Relaxed point defects in CuInS2 (I-42d)

Each is one defect in a periodic cell, named by the atoms that it adds and removes. Nearby atoms may have rearranged, and its site needn't be the most stable one. Unless it was free, the lattice is the bulk crystal's, which may come from another functional.

One interstitial H atom (Cu12HIn12S24, charge +1), loosely relaxed in HSE06:
49
Lattice="2.7603 -8.2809 -5.5674 2.7603 8.2809 -5.5674 8.2809 -2.7603 5.5674" pbc="T T T"
Cu 5.511 -2.787 -8.398
In 8.392 -0.112 -8.27
Cu 5.11 3.16 -7.994
S 4.11 -3.993 -6.99
S 6.875 -1.536 -6.989
S 4.105 1.439 -6.972
In 5.635 -5.403 -5.711
Cu 8.272 -2.785 -5.594
Cu 2.769 -2.713 -5.584
In 5.54 -0.01 -5.574
In 11.038 -0.014 -5.579
S 4.21 -7.103 -4.41
S 12.536 -4.156 -4.214
S 7.023 -4.127 -4.165
S 4.012 -1.361 -4.196
S 9.528 -1.393 -4.218
S 7.045 1.368 -4.208
S 4.016 4.128 -4.215
H 3.524 -6.245 -3.591
Cu 8.293 -5.507 -2.798
In 11.01 -2.794 -2.843
In 5.508 -2.724 -2.802
Cu 2.764 0.045 -2.819
Cu 8.29 -0.02 -2.812
In 5.553 2.768 -2.845
S 1.392 -1.257 -1.451
S 9.644 -9.771 -1.434
S 6.912 -6.768 -1.409
S 9.649 -4.261 -1.411
S 4.144 -4.249 -1.395
S 6.901 -1.243 -1.418
S 4.165 1.267 -1.448
S 9.659 1.253 -1.434
S 6.902 4.265 -1.428
Cu 10.964 5.442 -0.117
Cu 5.526 -5.538 -0.016
In 2.736 -2.74 -0.008
In 8.283 -2.741 -0.028
Cu 5.539 0.031 -0.035
Cu 11.037 0 -0.037
In 8.272 2.747 -0.045
S 9.76 -6.857 1.345
S 6.762 -4.122 1.34
S 4.29 -1.38 1.337
S 9.781 -1.361 1.361
S 6.772 1.395 1.365
In 8.231 -5.486 2.75
In 8.271 0.007 2.74
Cu 5.513 -2.762 2.752

One interstitial H atom (Cu12HIn12S24, atomic moments summing to 0.7 μB), loosely relaxed in HSE06:
49
Lattice="2.7603 -8.2809 -5.5674 2.7603 8.2809 -5.5674 8.2809 -2.7603 5.5674" pbc="T T T"
Cu 5.537 -2.741 -8.35
In 8.263 -0.004 -8.35
Cu 5.455 2.728 -8.315
S 4.153 -4.028 -6.978
S 6.877 -1.481 -6.94
S 4.003 1.583 -6.882
In 5.494 -5.539 -5.572
Cu 8.277 -2.8 -5.609
In 5.457 0.034 -5.59
Cu 8.258 2.745 -5.576
S 3.995 -6.9 -4.162
S 7.012 -4.158 -4.203
S 12.549 -4.108 -4.16
S 4.012 -1.406 -4.197
S 9.549 -1.406 -4.237
S 6.994 1.364 -4.199
S 4.073 4.146 -4.138
Cu 8.24 -0.072 -2.879
Cu 8.262 -5.532 -2.804
In 5.513 -2.786 -2.813
In 11.024 -2.736 -2.785
Cu 8.285 5.511 -2.77
Cu 2.774 -0.085 -2.749
In 5.554 2.737 -2.737
S 9.595 1.271 -1.567
S 9.685 -9.77 -1.432
S 6.886 -6.777 -1.405
S 4.13 -4.281 -1.414
S 9.659 -4.296 -1.432
S 1.358 -1.293 -1.375
S 6.879 -1.264 -1.421
S 4.116 1.237 -1.398
S 6.945 4.227 -1.368
In 8.239 -2.811 -0.07
Cu 11.022 -11.019 -0.009
In 8.29 -8.287 -0.045
Cu 11.045 -5.538 -0.033
In 2.781 -2.775 -0.007
Cu 5.494 -0.02 -0.009
In 8.342 2.693 0.047
Cu 10.714 0.194 0.183
H 9.763 1.099 1.053
S 9.796 -6.916 1.36
S 6.754 -4.148 1.361
S 9.743 -1.541 1.425
S 4.249 -1.389 1.403
S 6.735 1.363 1.364
In 8.305 -5.505 2.716
In 8.311 0.029 2.708

One interstitial H atom (Cu12HIn12S24, charge -1), relaxed in HSE06:
49
Lattice="2.7603 -8.2809 -5.5674 2.7603 8.2809 -5.5674 8.2809 -2.7603 5.5674" pbc="T T T"
Cu 5.515 -2.734 -8.371
In 8.285 -0.015 -8.36
S 6.926 -1.531 -6.96
S 4.159 1.479 -6.982
S 4.162 -3.974 -6.895
In 5.517 -5.511 -5.57
Cu 8.34 -2.837 -5.62
In 5.522 -0.03 -5.591
Cu 8.241 2.744 -5.556
In 5.461 5.474 -5.558
S 4.034 -6.912 -4.188
S 7.007 -4.114 -4.18
S 12.578 -4.05 -4.206
S 4.002 -1.367 -4.179
S 9.561 -1.401 -4.241
S 6.992 1.358 -4.179
S 3.997 4.081 -4.161
Cu 2.758 -5.528 -2.809
In 5.486 -2.764 -2.802
In 11.043 -2.761 -2.817
Cu 8.271 -0.057 -2.848
Cu 2.716 -0.029 -2.777
In 11.009 2.74 -2.816
Cu 8.192 -5.504 -2.747
In 5.553 2.771 -2.736
Cu 8.304 5.503 -2.726
S 9.751 -9.684 -1.526
S 9.673 1.182 -1.494
S 6.867 -6.8 -1.361
S 4.116 -4.273 -1.401
S 9.65 -4.271 -1.432
S 1.351 -1.296 -1.397
S 6.872 -1.269 -1.416
S 4.086 1.257 -1.431
S 7.018 4.147 -1.327
In 8.337 -8.317 -0.066
Cu 11.02 -5.495 0.006
In 8.253 -2.788 -0.035
Cu 5.401 -0.072 -0.039
Cu 11.024 -0.067 -0.035
In 8.38 2.537 0.18
S 9.771 -1.479 1.35
S 9.777 -6.904 1.369
S 6.751 -4.152 1.366
S 4.221 -1.456 1.401
S 6.499 1.366 1.359
H 9.368 1.381 1.386
In 8.367 0.214 2.564
Cu 8.258 -2.682 5.495
